Relaxed surfaces of TcMnOs6 (P-6m2)

Miller indices refer to the conventional cell with roughly a = 5.4 Å, c = 4.3 Å. A slab's termination, or an adsorbate's site, needn't be the most stable one. Unless it was free, the lattice is the bulk crystal's, which may come from another functional.

A (0001) slab (3 Mn, 18 Os and 3 Tc atoms, net moment 5.6 μB), relaxed in r2SCAN with the first 8 atoms held:
24
Lattice="5.447 0 0 -2.7235 4.7173 0 0 0 25.1784" pbc="T T F"
Os 0 1.564 11.515
Mn 2.724 1.572 11.515
Os -1.369 3.935 11.515
Os 1.369 3.935 11.515
Os 1.393 0.804 13.663
Os 4.054 0.804 13.663
Tc 0 3.145 13.663
Os 2.724 3.109 13.663
Mn 2.724 1.572 7.109
Os 0 1.558 7.293
Os -1.374 3.938 7.293
Os 1.374 3.938 7.293
Os 1.395 0.805 9.361
Os 4.052 0.805 9.361
Tc 0 3.145 9.383
Os 2.724 3.107 9.361
Os 0 1.572 15.84
Mn 2.724 1.572 15.836
Os -1.362 3.931 15.84
Os 1.362 3.931 15.84
Os 1.357 0.784 17.907
Os 4.09 0.784 17.907
Tc 0 3.145 17.87
Os 2.724 3.15 17.907

A (10-10) slab (3 Mn, 18 Os and 3 Tc atoms, net moment 3.8 μB), relaxed in r2SCAN with the first 8 atoms held:
24
Lattice="4.2953 0 0 0 5.447 0 0 0 27.0554" pbc="T T F"
Os 2.148 0 11.945
Mn 2.148 2.724 11.937
Os 0 1.393 12.705
Os 0 4.054 12.705
Os 2.148 1.355 14.292
Os 2.148 4.092 14.292
Os 0 0 15.118
Tc 0 2.724 15.082
Mn 2.148 0 7.251
Os 2.148 2.724 7.369
Os 0 1.32 7.978
Os 0 4.127 7.978
Os 2.148 1.356 9.596
Os 2.148 4.091 9.596
Tc 0 0 10.353
Os 0 2.724 10.365
Mn 2.148 0 16.642
Os 2.148 2.724 16.682
Os 0 1.306 17.463
Os 0 4.141 17.463
Os 2.148 1.351 19.007
Os 2.148 4.096 19.007
Tc 0 0 19.738
Os 0 2.724 19.706

A (20-21) slab (5 Mn, 30 Os and 5 Tc atoms, net moment 9.8 μB), relaxed in r2SCAN with the first 8 atoms held:
40
Lattice="5.447 0 0 2.7235 9.8006 0 0 0 23.0773" pbc="T T F"
Os 2.724 0.72 11.402
Tc 5.447 0.738 11.371
Os 4.116 5.647 11.355
Os 6.778 5.647 11.355
Os 1.369 3.001 11.712
Os 4.078 3.001 11.712
Os 2.724 7.895 11.722
Mn 5.447 7.899 11.715
Tc 2.724 3.03 7.328
Os 3.995 7.894 7.307
Os 6.899 7.895 7.307
Os 5.447 3.088 7.358
Mn 5.447 0.428 7.513
Os 2.723 0.257 7.605
Os 4.118 5.267 7.637
Os 6.775 5.266 7.638
Os 1.352 1.885 9.264
Os 4.095 1.885 9.265
Tc 2.724 6.789 9.332
Os 5.447 6.759 9.335
Os 2.724 4.135 9.611
Mn 5.447 4.114 9.639
Os 4.078 9.024 9.638
Os 6.816 9.024 9.638
Tc 5.447 4.504 13.44
Os 2.724 4.455 13.484
Os 4.13 9.413 13.478
Os 6.764 9.414 13.477
Mn 2.723 1.859 13.696
Os 5.447 1.872 13.799
Os 4.081 6.776 13.794
Os 6.813 6.776 13.794
Os 1.419 3.401 15.468
Os 4.028 3.401 15.468
Tc 5.447 8.157 15.477
Os 2.724 8.435 15.502
Os 1.44 0.788 15.738
Os 4.007 0.787 15.738
Os 5.448 5.512 15.763
Mn 2.724 5.826 15.955

A (30-31) slab (7 Mn, 42 Os and 7 Tc atoms, net moment 12.6 μB), relaxed in r2SCAN with the first 24 atoms held:
56
Lattice="5.447 0 0 2.7235 13.7223 0 0 0 24.0886" pbc="T T F"
Os 4.116 6.722 10.173
Os 6.778 6.722 10.173
Os 2.724 9 10.198
Mn 5.447 9.003 10.19
Tc 5.447 1.871 10.928
Os 1.369 4.16 10.925
Os 4.078 4.16 10.925
Os 2.724 1.859 10.962
Os 4.116 10.756 11.65
Os 6.778 10.756 11.65
Os 2.724 13.034 11.674
Mn 5.447 13.036 11.667
Os 2.724 5.893 12.439
Tc 5.447 5.905 12.405
Os 4.078 8.193 12.401
Os 6.816 8.193 12.401
Os 1.393 1.067 13.126
Os 4.054 1.067 13.126
Mn 2.724 3.348 13.143
Os 5.447 3.345 13.151
Os 2.724 9.926 13.915
Tc 5.447 9.939 13.882
Os 4.078 12.227 13.878
Os 6.816 12.227 13.878
Mn 5.447 1 7.215
Os 3.988 12.361 7.312
Os 6.907 12.361 7.313
Os 2.724 0.819 7.379
Os 4.121 9.814 8.048
Os 6.774 9.814 8.047
Tc 2.724 7.576 8.089
Os 5.447 7.618 8.103
Os 1.336 2.693 8.714
Os 4.111 2.693 8.714
Mn 5.447 4.928 8.708
Os 2.723 4.941 8.76
Os 1.341 0.09 9.459
Os 4.107 0.09 9.459
Tc 2.723 11.558 9.488
Os 5.447 11.552 9.49
Mn 2.724 7.38 14.54
Os 1.416 5.117 14.648
Os 4.031 5.118 14.648
Os 5.447 7.392 14.623
Tc 2.723 0.196 15.309
Os 5.447 0.353 15.297
Os 1.383 2.568 15.341
Os 4.063 2.568 15.341
Os 4.039 9.156 16.047
Os 6.855 9.156 16.047
Os 5.447 11.307 16.019
Mn 2.723 11.577 16.141
Os 1.405 6.597 16.697
Os 4.042 6.597 16.697
Tc 2.723 4.291 16.767
Os 5.447 4.377 16.759
